Relaxed structures: Y2Ga2Se

In Y2Ga2Se, a fraction x of the Se atoms was replaced by S. Every composition used one cell of 15 atoms with 3 of these sites, and the atoms and the lattice relaxed.

Y2Ga2Se (C2/m), relaxed in r2SCAN (VASP):
{"group": "C2/m", "cell": {"a": 7.117, "b": 4.107, "c": 7.996, "beta": 107.27}, "sites": [["Ga", "4i", 0.18, 0, 0.5402], ["Se", "2a", 0, 0, 0], ["Y", "4i", 0.0899, 0.5, 0.7698]]}

Y2Ga2Se (C2/m), relaxed in PBEsol (GPAW):
{"group": "C2/m", "cell": {"a": 7.113, "b": 4.103, "c": 7.748, "beta": 107.9}, "sites": [["Ga", "4i", 0.1792, 0, 0.5376], ["Se", "2a", 0, 0, 0], ["Y", "4i", 0.0925, 0.5, 0.7769]]}

Y6Ga6Se2S (C2/m), relaxed in PBEsol (GPAW):
{"group": "C2/m", "cell": {"a": 7.092, "b": 12.271, "c": 7.662, "beta": 108.06}, "sites": [["Ga", "4i", 0.18, 0, 0.5364], ["Ga", "8j", 0.1784, 0.3327, 0.5374], ["S", "2a", 0, 0, 0], ["Se", "4g", 0, 0.3332, 0], ["Y", "4i", 0.1007, 0.5, 0.7816], ["Y", "8j", 0.0909, 0.1632, 0.7817]]}

Y6Ga6SeS2 (C2/m), relaxed in PBEsol (GPAW):
{"group": "C2/m", "cell": {"a": 7.065, "b": 12.227, "c": 7.588, "beta": 108.18}, "sites": [["Ga", "4i", 0.1779, 0, 0.5379], ["Ga", "8j", 0.1794, 0.334, 0.5364], ["S", "4g", 0, 0.3334, 0], ["Se", "2a", 0, 0, 0], ["Y", "4i", 0.0893, 0.5, 0.7861], ["Y", "8j", 0.099, 0.1701, 0.786]]}

Y2Ga2S (C2/m), relaxed in r2SCAN (VASP):
{"group": "C2/m", "cell": {"a": 7.044, "b": 4.064, "c": 7.744, "beta": 107.73}, "sites": [["Ga", "4i", 0.1793, 0, 0.538], ["S", "2a", 0, 0, 0], ["Y", "4i", 0.0948, 0.5, 0.7833]]}

Y2Ga2S (C2/m), relaxed in PBEsol (GPAW):
{"group": "C2/m", "cell": {"a": 7.036, "b": 4.06, "c": 7.519, "beta": 108.27}, "sites": [["Ga", "4i", 0.1789, 0, 0.537], ["S", "2a", 0, 0, 0], ["Y", "4i", 0.0973, 0.5, 0.7903]]}
